Relaxed surfaces of LiPS3 (C2/m)

Miller indices refer to the conventional cell with roughly a = 11.1 Å, b = 7.0 Å, c = 6.5 Å, beta = 125.2°. A slab's termination, or an adsorbate's site, needn't be the most stable one. Unless it was free, the lattice is the bulk crystal's, which may come from another functional.

A (110) slab (6 Li, 6 P and 18 S atoms), relaxed in r2SCAN+rVV10 with the first 10 atoms held:
30
Lattice="6.5905 0 0 -3.2446 5.6431 0 0 0 28.6436" pbc="T T F"
S -0.519 2.578 12.553
Li 1.171 4.427 12.986
S 2.861 1.645 13.088
S 3.695 4.932 13.235
P 4.398 3.078 13.477
P 2.97 1.158 15.166
S 0.429 4.948 15.408
S 4.508 2.592 15.556
Li 2.953 5.452 15.658
S 1.297 1.659 16.091
S 2.297 0.625 6.865
S 2.641 4.898 7.555
S -0.31 2.582 7.857
P 0.695 0.861 7.952
Li 4.129 1.299 8.307
P 2.656 4.56 9.647
S 0.908 0.26 10.028
S 3.197 2.713 10.133
Li -0.844 3.432 10.182
S 0.971 5.238 10.465
S 3.153 4.642 18.179
Li 1.622 0.805 18.462
S 4.171 1.524 18.511
S -0.13 3.977 18.616
P 1.468 5.319 18.997
Li 3.24 2.938 20.336
P 0.083 3.376 20.691
S 1.088 1.654 20.787
S 1.483 4.982 21.089
S -1.519 3.611 21.779

A (11-1) slab (6 Li, 6 P and 18 S atoms), relaxed in r2SCAN+rVV10:
30
Lattice="6.5905 0 0 -0.3383 6.5517 0 0 0 27.1477" pbc="T T F"
S 6.147 4.054 7.075
S 5.682 0.735 7.818
S 2.333 1.653 8.169
Li 1.789 4.094 8.159
P 5.469 5.246 8.484
P 0.691 1.156 9.157
S 3.814 4.766 9.471
Li 4.14 2.247 9.885
S 0.441 5.704 9.905
S 0.054 2.394 10.597
S 3.315 0.623 11.753
Li 5.806 0.737 12.435
S 2.482 3.842 12.559
S 5.703 4.801 12.981
P 2.632 1.81 13.209
P 4.06 4.262 13.939
S 0.989 1.271 14.166
S 4.21 2.23 14.588
Li 0.885 5.334 14.713
S 3.377 5.449 15.395
S 0.047 3.678 16.55
S 6.251 0.367 17.243
Li 2.552 3.825 17.263
S 2.878 1.306 17.677
P 6.001 4.915 17.991
P 1.223 0.825 18.663
Li 4.903 1.978 18.988
S 4.359 4.418 18.978
S 1.01 5.337 19.329
S 0.545 2.018 20.072

A (22-1) slab (8 Li, 8 P and 24 S atoms), relaxed in r2SCAN+rVV10:
40
Lattice="6.5905 0 0 3.0076 10.7028 0 0 0 25.3986" pbc="T T F"
S 5.998 0.098 6.879
S 2.388 1.605 7.072
S 2.953 7.575 7.809
P 0.772 1.226 8.099
P 8.983 9.347 8.434
Li 5.235 8.186 8.631
Li 4.204 1.425 8.657
S 6.362 2.738 8.934
S 7.24 9.547 9.41
S 3.933 10.317 9.56
S 2.606 4.929 9.862
S 5.776 6.194 9.978
S 3.219 1.744 10.921
P 4.053 6.057 10.96
Li 5.801 2.196 11.349
Li 7.323 7.728 11.344
P 2.61 3.557 11.488
S 3.299 7.752 11.707
S 4.19 4.594 12.518
S 7.535 3.635 12.563
S 6.086 0.163 12.836
S 5.848 9.907 12.88
S 6.739 6.749 13.691
P 4.42 0.241 13.91
Li 1.23 1.603 14.05
Li 2.715 6.774 14.054
P 5.984 8.445 14.439
S 3.811 2.054 14.478
S 4.262 8.307 15.42
S 7.432 9.572 15.537
S 6.104 4.184 15.839
S 2.797 4.955 15.988
S 0.669 1.061 16.464
Li 2.827 2.374 16.742
Li 4.803 6.315 16.768
P 7.645 5.155 16.965
P 6.259 2.572 17.3
S 7.085 6.927 17.59
S 4.642 2.193 18.327
S 7.623 3.7 18.519

A (021) slab (8 Li, 8 P and 24 S atoms), relaxed in r2SCAN+rVV10:
40
Lattice="6.5605 0 0 -3.0214 10.7726 0 0 0 26.106" pbc="T T F"
S 2.703 6.433 7.059
S -0.506 5.299 7.523
S 2.096 3.251 8.096
P 1.598 5.148 8.056
Li 4.439 3.463 8.788
Li 2.869 7.905 8.995
S -1.199 8.255 9.12
P -0.793 6.332 9.366
S 6.001 1.679 9.793
S 1.2 6.001 10.033
S 2.795 0.623 10.356
S 4.474 5.28 10.487
P 4.862 0.46 10.885
S 2.37 9.328 11.025
Li -1.634 9.252 11.475
Li -0.494 3.576 11.642
S 2.026 3.439 12.104
P 2.494 1.528 12.278
S 4.551 1.294 12.84
S -0.092 7.635 12.784
S 1.274 0.346 13.322
S 3.191 6.687 13.266
P -1.313 6.453 13.828
S -0.844 4.542 14.002
Li 1.676 4.405 14.464
Li -0.206 9.502 14.631
S 2.351 9.426 15.081
P 2.88 7.521 15.221
S 3.268 2.701 15.619
S -1.613 7.358 15.75
S -0.019 1.98 16.073
S 1.742 6.303 16.313
P 1.974 1.65 16.74
S -0.641 10.499 16.986
Li 4.873 0.077 17.111
Li 3.303 4.519 17.318
P -0.416 2.833 18.05
S -0.915 4.731 18.01
S 1.688 2.683 18.583
S 5.039 1.548 19.047

A (110) slab (8 Li, 8 P and 24 S atoms), relaxed in r2SCAN+rVV10 with the first 12 atoms held:
40
Lattice="6.5905 0 0 -3.2446 5.6431 0 0 0 34.1664" pbc="T T F"
P 4.398 3.078 13.477
P 2.97 1.158 15.166
S 0.429 4.948 15.408
S 4.508 2.592 15.556
Li 2.953 5.452 15.658
S 1.297 1.659 16.091
S 3.165 4.696 18.076
Li 1.509 0.903 18.509
S -0.045 3.763 18.61
S 4.034 1.407 18.758
P 1.492 5.197 19
P 0.064 3.277 20.689
S 2.289 0.667 6.838
S 2.651 4.903 7.518
S -0.334 2.595 7.834
P 0.683 0.88 7.924
Li 4.112 1.324 8.293
P 2.645 4.577 9.611
S 0.896 0.274 10
S 3.174 2.733 10.117
Li -0.869 3.451 10.158
S 0.948 5.267 10.399
S -0.506 2.628 12.534
Li 1.08 4.617 12.927
S 2.879 1.614 13.085
S 3.669 4.926 13.235
S 0.793 1.429 20.932
S 1.583 4.741 21.081
Li 3.382 1.738 21.24
S -1.623 3.727 21.633
S 3.514 1.088 23.768
Li -1.26 2.904 24.009
S 1.288 3.622 24.049
S 0.22 0.438 24.166
P 1.817 1.778 24.555
Li 0.35 5.031 25.874
P -2.811 5.475 26.242
S -1.795 3.76 26.333
S 1.811 1.452 26.648
S 5.418 0.045 27.329
